Relaxed structures from a DFT study of HF adsorbed on Si(100)-(2×1), with one H on each dimer atom

They can include metastable forms and reference structures, such as a clean host or a free molecule. Learned potentials proposed many of the starting structures, and made any amorphous part.

A slab (FH25Si56), relaxed in r2SCAN+rVV10 with the first 32 atoms held:
82
Lattice="10.8715 0 0 0 10.8715 0 0 0 27" pbc="T T F"
H 0.806 0.806 5.006
H 6.239 0.804 5
H 1.912 1.912 5.006
H 7.35 1.914 5
H 3.524 3.524 5.006
H 8.957 3.522 5
H 4.63 4.63 5.006
H 10.068 4.632 5
H 0.804 6.239 5
H 6.242 6.242 5.006
H 7.348 7.348 5.006
H 1.914 7.35 5
H 3.522 8.957 5
H 8.959 8.959 5.006
H 4.632 10.068 5
H 10.066 10.066 5.006
Si 0 0 5.928
Si 5.436 0 5.928
Si 2.718 2.718 5.928
Si 8.154 2.718 5.928
Si 0 5.436 5.928
Si 5.436 5.436 5.928
Si 2.718 8.154 5.928
Si 8.154 8.154 5.928
Si 4.077 1.359 7.287
Si 9.513 1.359 7.287
Si 1.359 4.077 7.287
Si 6.795 4.077 7.287
Si 4.077 6.795 7.287
Si 9.513 6.795 7.287
Si 1.359 9.513 7.287
Si 6.795 9.513 7.287
Si 8.132 0.023 8.644
Si 5.46 2.694 8.643
Si 10.848 2.743 8.644
Si 8.177 5.413 8.644
Si 2.693 5.46 8.644
Si 0.023 8.131 8.644
Si 5.414 8.176 8.644
Si 2.742 10.847 8.643
Si 1.358 1.357 9.915
Si 4.079 4.078 9.915
Si 6.797 6.796 9.92
Si 9.511 9.511 9.92
Si 6.797 1.36 10.084
Si 9.514 4.08 10.085
Si 1.356 6.794 10.085
Si 4.077 9.511 10.084
Si -0.001 0 11.233
Si 2.726 2.711 11.226
Si 5.436 5.437 11.233
Si 8.161 8.147 11.24
Si 8.154 2.723 11.485
Si 10.866 5.441 11.492
Si 2.713 8.154 11.485
Si 5.44 10.867 11.481
Si 9.585 1.283 12.724
Si 4.006 1.429 12.72
Si 1.44 3.996 12.708
Si 6.721 4.16 12.726
Si 4.153 6.723 12.724
Si 9.436 6.871 12.748
Si 6.873 9.434 12.723
Si 1.276 9.586 12.726
Si 2.219 0.499 13.938
Si 0.519 2.2 13.927
Si 4.936 3.217 13.938
Si 3.236 4.917 13.927
Si 5.942 7.648 13.945
Si 8.66 10.366 13.945
Si 7.642 5.944 13.959
Si 10.363 8.665 13.959
H 2.591 0.132 15.336
H 0.159 2.593 15.328
H 5.304 2.845 15.336
H 2.843 5.277 15.328
H 5.557 8.032 15.335
H 8.276 10.751 15.335
H 0.621 4.815 15.415
F 10.837 5.471 15.421
H 7.992 5.564 15.356
H 10.743 8.316 15.356

A slab (FH25Si56), relaxed in r2SCAN+rVV10 with the first 32 atoms held:
82
Lattice="10.8715 0 0 0 10.8715 0 0 0 27" pbc="T T F"
H 0.806 0.806 5.006
H 6.239 0.804 5
H 1.912 1.912 5.006
H 7.35 1.914 5
H 3.524 3.524 5.006
H 8.957 3.522 5
H 4.63 4.63 5.006
H 10.068 4.632 5
H 0.804 6.239 5
H 6.242 6.242 5.006
H 7.348 7.348 5.006
H 1.914 7.35 5
H 3.522 8.957 5
H 8.959 8.959 5.006
H 4.632 10.068 5
H 10.066 10.066 5.006
Si 0 0 5.928
Si 5.436 0 5.928
Si 2.718 2.718 5.928
Si 8.154 2.718 5.928
Si 0 5.436 5.928
Si 5.436 5.436 5.928
Si 2.718 8.154 5.928
Si 8.154 8.154 5.928
Si 4.077 1.359 7.287
Si 9.513 1.359 7.287
Si 1.359 4.077 7.287
Si 6.795 4.077 7.287
Si 4.077 6.795 7.287
Si 9.513 6.795 7.287
Si 1.359 9.513 7.287
Si 6.795 9.513 7.287
Si 8.129 0.024 8.643
Si 5.459 2.695 8.643
Si 10.849 2.741 8.645
Si 8.178 5.413 8.644
Si 2.695 5.458 8.643
Si 0.024 8.13 8.643
Si 5.413 8.178 8.644
Si 2.741 10.85 8.644
Si 1.361 1.362 9.92
Si 4.078 4.077 9.918
Si 6.795 6.795 9.916
Si 9.511 9.512 9.915
Si 6.793 1.359 10.085
Si 9.513 4.077 10.085
Si 1.359 6.793 10.083
Si 4.078 9.515 10.085
Si 2.723 2.718 11.239
Si 5.437 5.436 11.231
Si 8.154 8.154 11.232
Si -0.001 10.87 11.228
Si 5.436 0.003 11.49
Si 8.148 2.722 11.485
Si 0 5.436 11.487
Si 2.719 8.152 11.481
Si 9.576 1.274 12.718
Si 4.006 1.441 12.737
Si 1.445 4.009 12.73
Si 6.711 4.152 12.729
Si 4.153 6.715 12.72
Si 9.434 6.871 12.725
Si 6.87 9.434 12.725
Si 1.281 9.585 12.717
Si 2.217 0.492 13.94
Si 0.513 2.194 13.908
Si 7.644 5.942 13.943
Si 5.94 7.644 13.943
Si 10.367 8.658 13.943
Si 8.66 10.357 13.947
Si 4.929 3.23 13.966
Si 3.231 4.938 13.959
H 2.567 0.111 15.338
H 0.13 2.564 15.319
H 2.847 5.353 15.337
H 8.023 5.566 15.337
H 5.561 8.023 15.336
H 10.748 8.282 15.336
H 8.286 10.742 15.34
H 5.326 2.854 15.352
H 1.637 2.709 16.277
F 2.524 2.804 16.542

A slab (FH25Si56), relaxed in r2SCAN+rVV10 with the first 32 atoms held:
82
Lattice="10.8715 0 0 0 10.8715 0 0 0 27" pbc="T T F"
H 0.806 0.806 5.006
H 6.239 0.804 5
H 1.912 1.912 5.006
H 7.35 1.914 5
H 3.524 3.524 5.006
H 8.957 3.522 5
H 4.63 4.63 5.006
H 10.068 4.632 5
H 0.804 6.239 5
H 6.242 6.242 5.006
H 7.348 7.348 5.006
H 1.914 7.35 5
H 3.522 8.957 5
H 8.959 8.959 5.006
H 4.632 10.068 5
H 10.066 10.066 5.006
Si 0 0 5.928
Si 5.436 0 5.928
Si 2.718 2.718 5.928
Si 8.154 2.718 5.928
Si 0 5.436 5.928
Si 5.436 5.436 5.928
Si 2.718 8.154 5.928
Si 8.154 8.154 5.928
Si 4.077 1.359 7.287
Si 9.513 1.359 7.287
Si 1.359 4.077 7.287
Si 6.795 4.077 7.287
Si 4.077 6.795 7.287
Si 9.513 6.795 7.287
Si 1.359 9.513 7.287
Si 6.795 9.513 7.287
Si 8.131 0.023 8.645
Si 5.459 2.694 8.644
Si 10.848 2.743 8.643
Si 8.177 5.413 8.643
Si 2.694 5.459 8.644
Si 0.023 8.131 8.644
Si 5.414 8.177 8.643
Si 2.742 10.848 8.643
Si 1.36 1.361 9.915
Si 4.077 4.077 9.916
Si 6.795 6.795 9.918
Si 9.511 9.511 9.92
Si 6.795 1.359 10.086
Si 9.513 4.079 10.085
Si 1.357 6.794 10.085
Si 4.079 9.513 10.083
Si 0.003 0.001 11.228
Si 2.718 2.718 11.232
Si 5.436 5.435 11.23
Si 8.154 8.149 11.239
Si 5.436 0 11.487
Si 8.15 2.724 11.485
Si 10.869 5.437 11.49
Si 2.721 8.153 11.481
Si 9.598 1.295 12.718
Si 4.001 1.438 12.726
Si 1.438 4.002 12.726
Si 6.72 4.161 12.728
Si 4.157 6.719 12.72
Si 9.431 6.867 12.737
Si 6.863 9.427 12.73
Si 1.287 9.591 12.717
Si 2.214 0.506 13.943
Si 0.514 2.212 13.946
Si 4.93 3.228 13.943
Si 3.227 4.932 13.943
Si 10.379 8.655 13.94
Si 8.677 10.36 13.908
Si 7.642 5.943 13.966
Si 5.934 7.641 13.959
H 2.589 0.124 15.336
H 0.129 2.586 15.339
H 5.306 2.849 15.337
H 2.849 5.311 15.336
H 5.519 8.024 15.338
H 10.76 8.303 15.338
H 8.308 10.748 15.318
H 8.02 5.545 15.351
H 8.177 9.242 16.296
F 8.058 8.351 16.534
